Relaxed structures from a DFT study of Cu on Al's site in YAl3N4 (Cm)

They can include metastable forms and reference structures, such as a clean host or a free molecule. Learned potentials proposed many of the starting structures, and made any amorphous part.

A periodic cell (Al26CuN36Y9, charge -2), relaxed in r2SCAN:
72
Lattice="0 -9.8123 0 9.1326 0 5.0285 -8.6343 -4.9061 5.0669" pbc="T T T"
Y -0.006 -9.814 0.043
N 0.162 -8.108 1.293
N 0.133 -4.907 1.316
N 0.162 -1.705 1.292
Al 1.868 -8.117 2.056
Al 1.841 -4.906 2.062
Al 1.865 -1.693 2.055
Al -1.361 -8.142 2.368
Al -1.347 -4.906 2.438
Al -1.361 -1.669 2.368
N -1.422 -9.811 3.113
N 4.673 -8.182 3.423
N -1.245 -6.54 3.424
N 4.697 -4.906 3.44
N -1.246 -3.271 3.424
N 4.674 -1.63 3.421
N 1.38 -7.953 3.861
N 1.234 -4.903 3.927
N 1.375 -1.848 3.861
N -4.498 -9.812 4.047
N 7.189 -9.812 3.974
N 7.14 -6.569 4
N -4.611 -6.525 3.965
N -4.612 -3.287 3.965
N 7.142 -3.245 4.001
Cu 0.767 -9.807 4.087
Al 0.386 -6.527 4.439
Al 0.385 -3.28 4.439
Al -5.447 -11.429 4.505
Al -5.446 -8.195 4.506
Al 6.271 -8.182 4.477
Al -5.519 -4.907 4.486
Al 6.29 -4.906 4.486
Al 6.272 -1.632 4.478
Y -2.435 -9.814 5.017
Y 3.15 -4.911 5.006
Y -2.701 -13.076 5.065
Y 3.17 -11.407 5.067
Y 3.171 -8.22 5.069
Y -2.7 -6.553 5.066
N -2.554 -11.444 6.409
N -2.551 -8.185 6.41
N 3.338 -6.524 6.374
N -2.568 -4.907 6.413
N 3.336 -3.294 6.371
N -5.782 -11.42 6.498
N 3.41 -9.816 6.484
N -5.781 -8.205 6.501
N 5.983 -8.128 6.451
N -5.822 -4.906 6.493
N 6.012 -4.906 6.505
N 5.982 -1.685 6.451
N 0.095 -6.546 6.557
N 0.095 -3.269 6.555
N 0.074 -9.815 6.984
Al 5.042 -6.532 7.111
Al 5.04 -3.28 7.11
Al -0.875 -11.436 7.224
Al 5.16 -9.812 7.186
Al -0.874 -8.194 7.225
Al -0.867 -4.908 7.174
Al -4.047 -11.436 7.505
Al -4.045 -8.189 7.504
Al 1.891 -6.542 7.517
Al -4.076 -4.906 7.504
Al 1.89 -3.273 7.515
Al 1.893 -9.814 7.56
N 2.092 -11.473 8.521
N 2.092 -8.156 8.522
N 1.989 -4.907 8.508
Y 0.501 -11.419 10.017
Y 0.502 -8.206 10.019

A periodic cell (Al26CuN36Y9), relaxed in r2SCAN:
72
Lattice="0 -9.8123 0 9.1326 0 5.0285 -8.6343 -4.9061 5.0669" pbc="T T T"
N 0.174 -8.121 1.279
N 0.152 -4.906 1.342
N 0.173 -1.693 1.276
Al 1.886 -8.12 2.002
Al 1.884 -1.691 2.001
Al 1.86 -4.904 2.082
Al -1.317 -8.108 2.375
Al -1.337 -4.906 2.445
Al -1.315 -1.702 2.374
N -1.164 -9.811 3.218
N -1.22 -6.537 3.448
N -1.221 -3.274 3.446
N 4.665 -8.176 3.46
N 4.712 -4.906 3.455
N 4.663 -1.635 3.464
N 1.27 -8.053 3.848
N 1.262 -1.752 3.848
Cu 0.599 -9.809 3.945
N -4.488 -9.811 4.026
N 7.188 -9.811 3.977
N 7.15 -6.574 4.014
N -4.602 -6.528 3.98
N 1.285 -4.902 3.964
N -4.604 -3.283 3.982
N 7.148 -3.236 4.016
Al -5.44 -11.434 4.512
Al -5.441 -8.189 4.515
Al 6.288 -8.187 4.497
Al 0.381 -6.502 4.49
Al -5.502 -4.906 4.485
Al 6.308 -4.907 4.497
Al 0.376 -3.31 4.489
Al 6.285 -1.623 4.499
Y -2.479 -9.812 5.048
Y 3.215 -4.914 5.05
Y -2.699 -13.08 5.087
Y 3.137 -11.433 5.065
Y 3.144 -8.19 5.065
Y -2.699 -6.544 5.087
Y -8.628 -4.904 5.064
N -2.549 -11.428 6.416
N 3.366 -9.816 6.426
N -2.55 -8.196 6.418
N 3.367 -6.554 6.383
N -2.567 -4.907 6.438
N 3.366 -3.261 6.382
N -5.772 -11.423 6.522
N -5.772 -8.198 6.525
N 6.024 -8.178 6.523
N 0.109 -6.548 6.549
N -5.817 -4.907 6.515
N 6.019 -4.904 6.523
N 0.11 -3.263 6.549
N 6.029 -1.635 6.524
N 0.083 -9.811 6.976
Al 5.067 -6.542 7.143
Al 5.066 -3.267 7.144
Al -0.871 -11.43 7.231
Al 5.076 -9.812 7.159
Al -0.871 -8.193 7.233
Al -0.86 -4.905 7.179
Al -4.03 -11.431 7.528
Al -4.03 -8.193 7.53
Al 1.908 -6.55 7.524
Al -4.062 -4.906 7.536
Al 1.908 -3.265 7.526
Al 1.884 -9.815 7.573
N 2.103 -11.464 8.525
N 2.106 -8.165 8.523
N 2.018 -4.908 8.49
Y 0.509 -11.408 10.023
Y 0.511 -8.219 10.02

A periodic cell (Al26CuN36Y9, atomic moments summing to 1.7 μB), relaxed in r2SCAN:
72
Lattice="0 -9.8123 0 9.1326 0 5.0285 -8.6343 -4.9061 5.0669" pbc="T T T"
Y -0.007 -9.811 0.02
N 0.182 -8.114 1.303
N 0.149 -4.911 1.329
N 0.173 -1.698 1.288
Al 1.918 -8.127 1.978
Al 1.903 -1.695 1.985
Al 1.861 -4.909 2.068
Al -1.338 -8.128 2.385
Al -1.344 -4.906 2.433
Al -1.34 -1.687 2.379
N -1.233 -9.816 3.212
N -1.229 -6.536 3.439
N 4.707 -4.906 3.443
N -1.224 -3.277 3.434
N 4.641 -8.179 3.464
N 4.649 -1.636 3.457
N 1.243 -8.039 3.801
N 1.269 -1.777 3.805
N 1.281 -4.907 3.949
N -4.509 -9.812 4.002
Cu 0.597 -9.811 3.974
N 7.183 -9.811 3.975
N 7.14 -6.577 4.003
N -4.609 -6.529 3.964
N -4.61 -3.284 3.966
N 7.146 -3.236 4.006
Al -5.444 -11.435 4.498
Al -5.445 -8.191 4.499
Al 6.269 -8.188 4.495
Al 0.363 -6.487 4.484
Al -5.506 -4.908 4.47
Al 6.301 -4.906 4.487
Al 0.375 -3.315 4.476
Al 6.272 -1.626 4.493
Y -2.506 -9.814 5.032
Y 3.209 -4.903 5.036
Y -2.701 -13.081 5.071
Y 3.114 -11.432 5.051
Y 3.102 -8.192 5.054
Y -2.706 -6.542 5.077
N -2.553 -11.441 6.408
N 3.362 -9.808 6.412
N -2.553 -8.187 6.409
N 3.355 -6.553 6.368
N -2.571 -4.904 6.432
N 3.353 -3.258 6.371
N -5.766 -11.424 6.505
N -5.77 -8.206 6.501
N 6.017 -8.169 6.502
N 0.108 -6.547 6.538
N -5.811 -4.91 6.498
N 6.012 -4.906 6.51
N 0.108 -3.263 6.538
N 6.012 -1.643 6.5
N 0.082 -9.812 6.979
Al 5.084 -9.812 7.141
Al 5.059 -6.547 7.123
Al 5.057 -3.265 7.124
Al -0.879 -11.435 7.223
Al -0.878 -8.19 7.223
Al -0.866 -4.903 7.175
Al -4.031 -11.434 7.521
Al -4.034 -8.192 7.518
Al 1.902 -6.542 7.52
Al -4.062 -4.907 7.532
Al 1.901 -3.266 7.52
Al 1.889 -9.814 7.573
N 2.094 -11.466 8.52
N 2.095 -8.159 8.513
N 1.998 -4.906 8.496
Y 0.499 -11.411 10.018
Y 0.505 -8.22 10.016

A periodic cell (Al26CuN36Y9, charge +2, atomic moments summing to 1.5 μB), relaxed in r2SCAN:
72
Lattice="0 -9.8123 0 9.1326 0 5.0285 -8.6343 -4.9061 5.0669" pbc="T T T"
N 0.13 -1.756 1.243
N 0.1 -4.955 1.308
N 0.086 -8.228 1.394
Al 1.861 -1.675 1.888
Al 1.85 -8.155 2.094
Al 1.819 -4.907 2.064
Al -1.449 -7.799 2.198
Al -1.396 -4.933 2.405
Al -1.291 -1.957 2.356
N 4.718 -8.131 3.359
N 4.715 -4.916 3.424
N -1.234 -6.523 3.467
N -1.297 -3.421 3.489
N 4.61 -1.645 3.474
N 0.941 -1.7 3.805
N -0.167 -10.724 3.854
N 1.399 -7.982 3.93
N 1.281 -4.874 3.946
N -4.449 -9.79 3.998
N 7.16 -9.81 3.96
N -4.631 -6.493 3.989
N -4.657 -3.269 3.956
N 7.13 -3.224 3.974
Al 6.316 -8.158 4.387
Al -5.441 -11.402 4.487
Al -5.433 -8.177 4.494
Al 0.41 -6.494 4.488
Al -5.548 -4.882 4.475
Al 6.303 -4.906 4.469
Al 0.265 -3.436 4.542
Al 6.252 -1.619 4.489
Y -2.353 -9.815 4.893
Y 2.957 -11.387 4.966
Cu 0.514 -9.298 4.969
Y 3.302 -8.125 5.048
Y 3.223 -4.867 5.02
Y 9.084 -0.043 5.018
Y -2.789 -13.078 5.108
Y -2.729 -6.539 5.084
N -2.546 -11.329 6.332
N 3.388 -9.835 6.349
N -2.577 -8.26 6.338
N 3.351 -3.169 6.319
N 3.337 -6.481 6.387
N -2.589 -4.913 6.434
N -5.837 -11.433 6.483
N -5.813 -8.191 6.523
N 5.983 -8.14 6.501
N 0.077 -6.524 6.535
N -5.864 -4.909 6.53
N 5.988 -4.888 6.49
N 0.083 -3.25 6.522
N 6.106 -11.422 6.598
N 0.102 -9.765 6.841
Al 5.062 -9.827 7.136
Al 5.029 -3.236 7.133
Al -0.87 -11.411 7.188
Al -0.924 -8.145 7.2
Al 4.998 -6.468 7.161
Al -0.884 -4.907 7.169
Al -4.057 -11.386 7.449
Al 1.942 -9.78 7.533
Al -4.04 -8.213 7.498
Al 1.878 -6.516 7.504
Al -4.078 -4.909 7.529
Al 1.915 -3.232 7.5
N 2.1 -11.409 8.48
N 2.115 -8.152 8.484
N 1.968 -4.861 8.488
N -1.402 -11.448 9.048
Y 0.599 -11.498 10.035
Y 0.505 -8.279 9.953

A periodic cell (Al26CuN36Y9, charge +4), relaxed in r2SCAN:
72
Lattice="0 -9.8123 0 9.1326 0 5.0285 -8.6343 -4.9061 5.0669" pbc="T T T"
Y -0.024 -0.067 0.111
N 0.187 -8.165 1.339
N 0.152 -4.851 1.291
N 0.378 -1.664 1.619
Al 2.18 -1.618 1.674
Al 1.956 -8.116 1.994
Al 1.866 -4.891 2.028
Al -1.425 -8.092 2.316
Al -1.357 -4.906 2.384
Al -1.306 -1.71 2.476
N -1.494 -9.792 3.181
N 4.735 -8.177 3.389
N -1.184 -6.525 3.375
N 4.745 -4.93 3.39
N -1.213 -3.312 3.519
N 4.529 -1.66 3.489
N 1.508 -7.986 3.83
N -4.738 -9.836 3.85
Cu 0.259 -9.388 3.853
N -4.587 -6.528 3.94
N 1.324 -4.904 3.927
N -4.659 -3.301 3.857
N 7.185 -0.057 3.987
Al 0.443 -6.567 4.384
Al -5.512 -4.913 4.379
Al 6.332 -4.923 4.444
Al -5.492 -11.556 4.523
Al 6.309 -8.208 4.462
Al -5.449 -8.119 4.479
Al 6.217 -1.662 4.508
Al 0.156 -3.724 4.667
Y 2.805 -11.421 4.968
Y -2.773 -9.828 4.984
Y -2.656 -6.534 5.012
Y 3.268 -4.932 5.012
Y -2.821 -3.332 5.046
Y 3.304 -8.204 5.062
Y -8.607 -8.096 5.069
N 0.416 -10.198 5.51
N -2.557 -11.465 6.338
N 3.549 -9.976 6.271
N 3.315 -3.192 6.266
N -5.704 -8.209 6.445
N -2.57 -8.193 6.361
N 6.001 -8.142 6.415
N 3.351 -6.541 6.39
N -2.512 -4.944 6.423
N -5.696 -4.849 6.414
N -5.765 -11.422 6.458
N -0.102 -9.878 6.518
N 0.117 -6.585 6.497
N 6.016 -4.899 6.452
N 0.116 -3.345 6.545
N 6.144 -1.728 6.47
Al 5.283 -9.879 7.021
Al 5.044 -3.251 7.027
Al 5.06 -6.519 7.089
Al -1.028 -11.771 7.246
Al -1 -7.963 7.227
Al -0.856 -4.997 7.223
Al -4.032 -11.45 7.496
Al -4.02 -8.201 7.526
Al 1.884 -6.574 7.489
Al -3.999 -4.92 7.533
Al 1.945 -3.316 7.524
Al 2.687 -9.861 7.864
N 2.069 -11.496 8.482
N 2.065 -8.213 8.497
N 1.943 -4.945 8.514
N -1.416 -11.497 9.027
N -1.443 -8.159 9.024
Y 0.547 -11.425 10.053

A periodic cell (Al26CuN36Y9, charge +4, atomic moments summing to 1.6 μB), relaxed in r2SCAN:
72
Lattice="0 -9.8123 0 9.1326 0 5.0285 -8.6343 -4.9061 5.0669" pbc="T T T"
Y -0.029 -9.82 0.079
N 0.201 -8.102 1.282
N 0.153 -4.829 1.294
N 0.376 -1.625 1.572
Al 2.18 -1.604 1.663
Al 1.972 -8.106 1.91
Al 1.868 -4.876 2.026
Al -1.364 -8.08 2.332
Al -1.361 -4.888 2.383
Al -1.278 -1.691 2.472
N -1.367 -9.771 3.214
N 4.681 -8.184 3.424
N -1.188 -6.498 3.382
N 4.734 -4.935 3.395
N -1.201 -3.288 3.516
N 4.518 -1.67 3.487
N 1.389 -7.952 3.705
N -4.711 -9.832 3.835
N -4.585 -6.529 3.924
N 1.333 -4.879 3.938
N -4.651 -3.3 3.858
Cu 0.328 -9.43 3.986
N 7.174 -6.608 3.969
N 7.181 -3.263 3.954
N 7.168 -0.063 3.987
Al 0.407 -6.508 4.404
Al -5.505 -4.916 4.362
Al -5.479 -11.546 4.515
Al 6.281 -8.212 4.481
Al -5.438 -8.123 4.475
Al 6.32 -4.931 4.45
Al 6.216 -1.669 4.502
Al 0.165 -3.684 4.682
Y 2.792 -11.431 4.984
Y -2.736 -9.854 4.974
Y 3.164 -8.224 5.02
Y -2.665 -6.566 5.019
Y 3.282 -4.918 5.024
Y -2.817 -3.362 5.047
Y -8.614 -8.088 5.057
N 0.526 -10.249 5.69
N 3.554 -9.943 6.243
N -2.595 -11.495 6.334
N 3.32 -3.186 6.28
N -5.756 -11.402 6.447
N -5.705 -8.201 6.439
N -2.568 -8.234 6.356
N 6.042 -8.154 6.445
N 3.356 -6.585 6.355
N -2.531 -4.971 6.427
N -5.692 -4.836 6.397
N 0.113 -6.612 6.49
N 6.005 -4.896 6.457
N 6.155 -1.707 6.488
N 0.094 -3.363 6.569
N -0.149 -9.978 6.67
Al 5.27 -9.859 6.997
Al 5.051 -3.241 7.037
Al 5.069 -6.548 7.077
Al -1.038 -11.732 7.242
Al -0.966 -8.064 7.208
Al -0.869 -5.014 7.219
Al -4.046 -11.456 7.5
Al -4.019 -8.211 7.523
Al 1.89 -6.588 7.474
Al -4.007 -4.923 7.545
Al 1.93 -3.311 7.523
Al 2.696 -9.853 7.849
N 2.088 -11.49 8.472
N 2.07 -8.214 8.498
N 1.951 -4.957 8.492
Y 0.528 -11.371 10.001

A periodic cell (Al26CuN36Y9, charge -4), relaxed in r2SCAN:
72
Lattice="0 -9.8123 0 9.1326 0 5.0285 -8.6343 -4.9061 5.0669" pbc="T T T"
N 0.163 -8.187 1.143
N 0.155 -4.912 1.1
N 0.155 -1.64 1.136
Al 1.941 -4.91 1.771
Al 1.866 -8.148 1.931
Al 1.861 -1.667 1.92
Al -1.45 -4.91 2.129
Al -1.39 -8.201 2.215
Al -1.395 -1.612 2.213
Al 4.53 -0.01 2.515
N -1.337 -9.812 3.12
N -1.324 -6.526 3.076
N -1.324 -3.287 3.075
N 4.595 -4.918 3.432
N 4.556 -8.17 3.485
N 1.411 -4.898 3.535
N 4.552 -1.662 3.486
N 1.283 -7.922 3.725
N 1.269 -1.87 3.713
Cu 0.66 -9.799 3.859
Al 0.342 -6.358 3.897
Al 0.344 -3.442 3.882
N -4.413 -6.534 4.033
N -4.417 -3.293 4.028
N -4.389 -9.823 4.055
N 6.927 -9.824 4.148
N 6.934 -6.552 4.167
N 6.932 -3.284 4.17
Al -5.294 -11.462 4.544
Al -5.29 -8.181 4.543
Al 6.123 -8.191 4.583
Al -5.322 -4.915 4.59
Al 6.131 -4.918 4.558
Al 6.121 -1.643 4.584
Y -2.366 -9.827 5.031
Y 3.044 -4.924 5.026
Y 2.975 -11.445 5.059
Y 2.986 -8.204 5.062
Y -2.415 -6.506 5.066
Y -2.418 -3.344 5.063
N -5.709 -11.462 6.436
N -2.509 -11.488 6.431
N 3.326 -9.828 6.434
N -5.706 -8.173 6.437
N -2.505 -8.173 6.435
N 3.29 -6.547 6.402
N 3.284 -3.293 6.399
N 5.891 -8.175 6.513
N -5.77 -4.912 6.526
N -2.609 -4.924 6.504
N 5.858 -4.915 6.483
N 5.884 -1.651 6.515
Al 5.016 -3.278 7.149
Al 5.056 -9.816 7.169
Al 5.019 -6.552 7.154
N 0.071 -9.83 7.409
Al -0.942 -4.926 7.401
N 0.081 -13.076 7.539
Al -4.052 -11.468 7.522
Al -0.963 -11.466 7.474
Al -4.05 -8.179 7.523
Al -0.961 -8.191 7.479
N 0.088 -6.582 7.535
Al 1.974 -13.1 7.718
Al 1.976 -9.825 7.697
Al 1.98 -6.55 7.719
N 2.283 -11.456 8.605
N 2.284 -8.196 8.608
N 2.275 -4.918 8.627
Y 0.474 -11.478 9.842
Y 0.47 -8.157 9.838
Y 0.444 -4.91 9.839

A periodic cell (Al26CuN36Y9, charge -3, atomic moments summing to 0.4 μB), relaxed in r2SCAN:
72
Lattice="0 -9.8123 0 9.1326 0 5.0285 -8.6343 -4.9061 5.0669" pbc="T T T"
N 0.159 -8.171 1.16
N 0.155 -4.913 1.155
N 0.155 -1.658 1.159
Al 1.948 -4.911 1.813
Al 1.884 -8.16 1.92
Al 1.884 -1.654 1.914
Al -1.409 -8.21 2.219
Al -1.464 -4.912 2.162
Al -1.411 -1.61 2.221
Al 4.543 -0.009 2.503
N -1.345 -9.815 3.124
N -1.321 -6.534 3.116
N -1.317 -3.287 3.125
N 4.596 -4.917 3.441
N 4.573 -8.177 3.476
N 4.572 -1.654 3.476
N 1.367 -4.9 3.611
N 1.319 -7.948 3.712
N 1.314 -1.841 3.708
Al 0.373 -6.427 3.806
Al 0.387 -3.372 3.773
Cu 0.647 -9.799 3.856
N -4.428 -6.538 4.037
N -4.431 -3.291 4.036
N -4.405 -9.821 4.057
N 6.952 -9.824 4.162
N 6.95 -6.553 4.161
N 6.949 -3.284 4.163
Al -5.31 -11.456 4.545
Al -5.309 -8.186 4.545
Al 6.133 -8.188 4.583
Al -5.338 -4.916 4.573
Al 6.139 -4.919 4.56
Al 6.133 -1.647 4.583
Y -2.381 -9.827 5.034
Y 3.063 -4.924 5.048
Y 3.01 -11.441 5.067
Y 3.011 -8.207 5.068
Y -2.444 -6.524 5.074
Y -2.453 -3.32 5.072
N -5.72 -11.455 6.449
N -2.516 -11.475 6.437
N 3.33 -9.826 6.445
N -2.516 -8.181 6.44
N 3.292 -6.55 6.41
N 3.289 -3.291 6.406
N -5.72 -8.18 6.452
N 5.89 -8.174 6.514
N -5.765 -4.911 6.507
N -2.583 -4.921 6.494
N 5.867 -4.913 6.497
N 5.891 -1.658 6.515
Al 5.056 -9.821 7.178
Al 5.013 -6.556 7.158
Al 5.009 -3.274 7.157
N 0.071 -13.089 7.404
N 0.067 -9.828 7.395
N 0.073 -6.566 7.419
Al -0.955 -4.923 7.434
Al -4.049 -11.464 7.527
Al -0.955 -11.463 7.459
Al -4.05 -8.181 7.529
Al -0.954 -8.19 7.461
Al 1.956 -13.099 7.698
Al 1.963 -9.825 7.689
Al 1.959 -6.551 7.701
N 2.262 -11.461 8.607
N 2.263 -8.191 8.608
N 2.248 -4.918 8.619
Y 0.468 -11.462 9.86
Y 0.467 -8.176 9.858
Y 0.457 -4.913 9.885

A periodic cell (Al26CuN36Y9, charge -1, atomic moments summing to 0.8 μB), relaxed in r2SCAN:
72
Lattice="0 -9.8123 0 9.1326 0 5.0285 -8.6343 -4.9061 5.0669" pbc="T T T"
Y 0.01 -9.814 0.016
N 0.17 -8.117 1.286
N 0.152 -4.907 1.334
N 0.17 -1.696 1.285
Al 1.879 -8.115 2.034
Al 1.878 -1.694 2.033
Al 1.858 -4.905 2.08
Al -1.329 -8.133 2.385
Al -1.333 -4.905 2.447
Al -1.329 -1.676 2.383
N -1.24 -9.811 3.215
N 4.678 -8.181 3.449
N -1.222 -6.538 3.438
N -1.223 -3.271 3.437
N 4.678 -1.63 3.448
N 4.707 -4.906 3.45
N 1.331 -8.021 3.858
N 1.327 -1.781 3.859
N -4.504 -9.812 4.022
Cu 0.581 -9.807 3.978
N 7.197 -9.812 3.98
N 7.141 -6.574 4.014
N -4.597 -6.529 3.982
N 1.271 -4.903 3.956
N -4.598 -3.281 3.983
N 7.143 -3.238 4.014
Al -5.446 -11.436 4.517
Al -5.445 -8.188 4.516
Al 6.287 -8.189 4.498
Al 0.395 -6.521 4.463
Al -5.498 -4.906 4.492
Al 6.301 -4.906 4.496
Al 0.395 -3.287 4.462
Al 6.287 -1.624 4.498
Y -2.489 -9.812 5.031
Y 3.193 -4.908 5.038
Y -2.686 -13.085 5.079
Y 3.161 -11.437 5.062
Y 3.161 -8.192 5.063
Y -2.685 -6.542 5.079
N -2.548 -11.435 6.414
N 3.364 -9.815 6.437
N -2.549 -8.191 6.415
N 3.365 -6.54 6.386
N -2.563 -4.907 6.432
N 3.364 -3.276 6.386
N -5.77 -11.421 6.516
N -5.77 -8.202 6.516
N 6.009 -8.165 6.504
N -5.818 -4.906 6.51
N 6.025 -4.905 6.517
N 6.008 -1.646 6.504
N 0.11 -6.548 6.555
N 0.109 -3.265 6.554
N 0.08 -9.813 7.014
Al 5.066 -6.538 7.137
Al 5.064 -3.273 7.138
Al -0.874 -11.43 7.234
Al 5.084 -9.811 7.158
Al -0.874 -8.196 7.234
Al -0.857 -4.906 7.179
Al -4.031 -11.436 7.523
Al -4.031 -8.188 7.523
Al 1.909 -6.547 7.525
Al -4.064 -4.906 7.524
Al 1.907 -3.267 7.525
Al 1.887 -9.814 7.576
N 2.102 -11.471 8.529
N 2.103 -8.157 8.528
N 2.019 -4.907 8.499
Y 0.503 -11.413 10.023
Y 0.505 -8.21 10.024

A periodic cell (Al26CuN36Y9, charge +1, atomic moments summing to 0.8 μB), relaxed in r2SCAN:
72
Lattice="0 -9.8123 0 9.1326 0 5.0285 -8.6343 -4.9061 5.0669" pbc="T T T"
N 0.123 -1.738 1.226
N 0.111 -4.952 1.299
N 0.107 -8.212 1.359
Al 1.821 -1.653 1.942
Al 1.855 -8.151 2.085
Al 1.821 -4.897 2.066
Al -1.418 -7.855 2.218
Al -1.391 -4.943 2.389
Al -1.267 -1.894 2.398
N 4.713 -8.139 3.367
N 4.702 -4.911 3.426
N -1.227 -6.534 3.452
N -1.294 -3.441 3.455
N 4.611 -1.64 3.472
N 0.923 -1.659 3.827
N -0.323 -10.785 3.947
N 1.401 -7.972 3.914
N 1.276 -4.858 3.947
N -4.442 -9.797 3.996
N 7.162 -9.81 3.957
N -4.621 -6.499 3.984
N 7.218 -6.545 3.979
N -4.637 -3.267 3.953
N 7.123 -3.226 3.979
Al 6.312 -8.162 4.394
Al -5.433 -11.405 4.492
Al -5.427 -8.182 4.502
Al 0.414 -6.486 4.476
Al -5.53 -4.882 4.48
Al 6.295 -4.908 4.463
Al 0.273 -3.375 4.524
Al 6.249 -1.618 4.501
Y 2.927 -11.386 4.949
Y -2.304 -9.85 4.897
Cu 0.523 -9.285 4.976
Y 3.29 -8.136 5.04
Y 3.214 -4.868 5.023
Y -2.752 -13.073 5.091
Y -2.715 -6.545 5.077
N -2.577 -8.26 6.34
N 3.354 -3.169 6.312
N -2.564 -11.347 6.358
N 3.383 -9.841 6.351
N 3.345 -6.495 6.382
N -2.592 -4.915 6.422
N -5.832 -11.427 6.485
N -5.821 -8.177 6.526
N 5.997 -8.149 6.502
N 0.08 -6.522 6.541
N -5.858 -4.901 6.517
N 5.986 -4.899 6.479
N 0.078 -3.253 6.532
N 6.103 -1.613 6.587
N 0.098 -9.766 6.865
Al 5.064 -9.836 7.135
Al 5.041 -3.233 7.122
Al -0.876 -11.415 7.179
Al -0.928 -8.151 7.204
Al 5.01 -6.48 7.153
Al -0.889 -4.903 7.163
Al -4.064 -11.389 7.455
Al 1.937 -9.783 7.538
Al -4.047 -8.205 7.494
Al 1.887 -6.523 7.503
Al -4.082 -4.91 7.52
Al 1.921 -3.236 7.493
N 2.109 -11.419 8.482
N 2.119 -8.152 8.491
N 1.991 -4.867 8.479
Y 0.587 -11.482 10.02
Y 0.501 -8.268 9.962
Y 0.461 -4.941 10.072

A periodic cell (Al26CuN36Y9, charge +1, atomic moments summing to 2.6 μB), relaxed in r2SCAN:
72
Lattice="0 -9.8123 0 9.1326 0 5.0285 -8.6343 -4.9061 5.0669" pbc="T T T"
Y -0.003 -9.815 0.032
N 0.178 -8.128 1.339
N 0.148 -4.918 1.338
N 0.173 -1.691 1.326
Al 1.933 -8.128 1.99
Al 1.921 -1.694 2
Al 1.862 -4.909 2.08
Al -1.361 -8.101 2.38
Al -1.348 -4.912 2.437
Al -1.363 -1.722 2.375
N -1.201 -9.821 3.167
N 4.738 -4.907 3.434
N -1.219 -3.285 3.449
N 4.645 -8.17 3.47
N -1.222 -6.538 3.454
N 4.65 -1.641 3.461
N 1.244 -8.039 3.81
N 1.27 -1.777 3.818
N -4.453 -9.809 4.027
Cu 0.604 -9.813 3.992
N 7.188 -9.81 3.988
N 7.173 -6.576 4.02
N -4.604 -6.525 3.973
N 1.298 -4.908 3.963
N -4.604 -3.283 3.975
N 7.171 -3.233 4.02
Al -5.422 -11.422 4.505
Al -5.426 -8.197 4.504
Al 6.278 -8.184 4.502
Al 0.372 -6.478 4.506
Al -5.505 -4.905 4.478
Al 6.329 -4.905 4.5
Al 0.382 -3.326 4.498
Al 6.279 -1.627 4.499
Y -2.412 -9.808 5.047
Y 3.24 -4.904 5.037
Y -2.702 -13.072 5.085
Y 3.122 -11.427 5.071
Y 3.105 -8.191 5.066
Y -2.706 -6.541 5.088
N -2.546 -11.421 6.42
N 3.372 -9.802 6.426
N -2.549 -8.196 6.422
N 3.35 -6.55 6.374
N -2.57 -4.899 6.44
N 3.348 -3.262 6.376
N -5.768 -11.423 6.509
N -5.772 -8.207 6.506
N 6.013 -8.163 6.509
N 0.105 -6.545 6.549
N -5.812 -4.909 6.51
N 6.012 -4.905 6.518
N 0.109 -3.261 6.549
N 6.008 -1.648 6.505
N 0.078 -9.81 6.951
Al 5.054 -6.543 7.132
Al 5.052 -3.268 7.133
Al -0.86 -11.443 7.242
Al 5.094 -9.81 7.156
Al -0.863 -8.177 7.242
Al -0.863 -4.902 7.189
Al -4.038 -11.435 7.523
Al -4.042 -8.19 7.522
Al 1.902 -6.538 7.529
Al -4.059 -4.905 7.542
Al 1.899 -3.27 7.526
Al 1.89 -9.807 7.573
N 2.107 -11.454 8.517
N 2.103 -8.163 8.52
N 1.994 -4.902 8.51
Y 0.532 -11.43 10.038
Y 0.528 -8.214 10.039

A periodic cell (Al26CuN36Y9, charge +3, atomic moments summing to 0.7 μB), relaxed in r2SCAN:
72
Lattice="0 -9.8123 0 9.1326 0 5.0285 -8.6343 -4.9061 5.0669" pbc="T T T"
Y -0.025 -0.047 0.079
N 0.175 -8.122 1.251
N 0.151 -4.835 1.284
N 0.373 -1.655 1.57
Al 2.169 -1.609 1.667
Al 1.918 -8.098 1.959
Al 1.862 -4.88 2.024
Al -1.371 -8.092 2.316
Al -1.354 -4.889 2.38
Al -1.276 -1.684 2.479
N -1.414 -9.773 3.202
N 4.704 -8.192 3.411
N -1.181 -6.502 3.366
N 4.727 -4.937 3.389
N -1.202 -3.292 3.514
N 4.504 -1.669 3.493
N 1.484 -7.928 3.764
N -4.717 -9.833 3.853
N -4.574 -6.526 3.94
N 1.322 -4.865 3.929
N -4.651 -3.301 3.854
Cu 0.291 -9.382 4.009
N 7.177 -6.598 3.954
N 7.168 -0.067 3.985
Al 0.44 -6.541 4.37
Al -5.505 -4.913 4.374
Al 6.318 -4.928 4.439
Al -5.478 -11.552 4.53
Al 6.293 -8.209 4.465
Al -5.431 -8.122 4.486
Al 6.209 -1.671 4.498
Al 0.159 -3.686 4.679
Y 2.766 -11.405 4.993
Y -2.729 -9.856 4.977
Y 3.23 -8.219 5.042
Y -2.64 -6.57 5.016
Y 3.261 -4.927 5.015
Y -2.811 -3.364 5.039
N 0.524 -10.209 5.659
N -2.608 -11.507 6.33
N 3.578 -9.971 6.273
N 3.312 -3.188 6.271
N -5.708 -8.2 6.445
N -2.571 -8.226 6.361
N 6.028 -8.144 6.43
N 3.356 -6.559 6.38
N -2.534 -4.977 6.425
N 6.009 -4.896 6.45
N -5.705 -4.844 6.403
N -5.773 -11.408 6.453
N 0.114 -6.6 6.495
N 6.158 -1.717 6.476
N 0.094 -3.356 6.561
N -0.162 -9.957 6.662
Al 5.295 -9.866 7.018
Al 5.046 -3.242 7.026
Al 5.069 -6.535 7.085
Al -1.03 -11.694 7.22
Al -0.955 -8.075 7.197
Al -0.872 -5.012 7.22
Al -4.056 -11.468 7.495
Al -4.021 -8.205 7.523
Al 1.884 -6.582 7.481
Al -4.016 -4.928 7.539
Al 1.934 -3.316 7.523
Al 2.698 -9.859 7.856
N 2.096 -11.496 8.478
N 2.085 -8.213 8.5
N 1.956 -4.953 8.499
N -1.453 -8.17 9.014
Y 0.526 -11.384 9.999
Y 0.52 -8.088 10.076
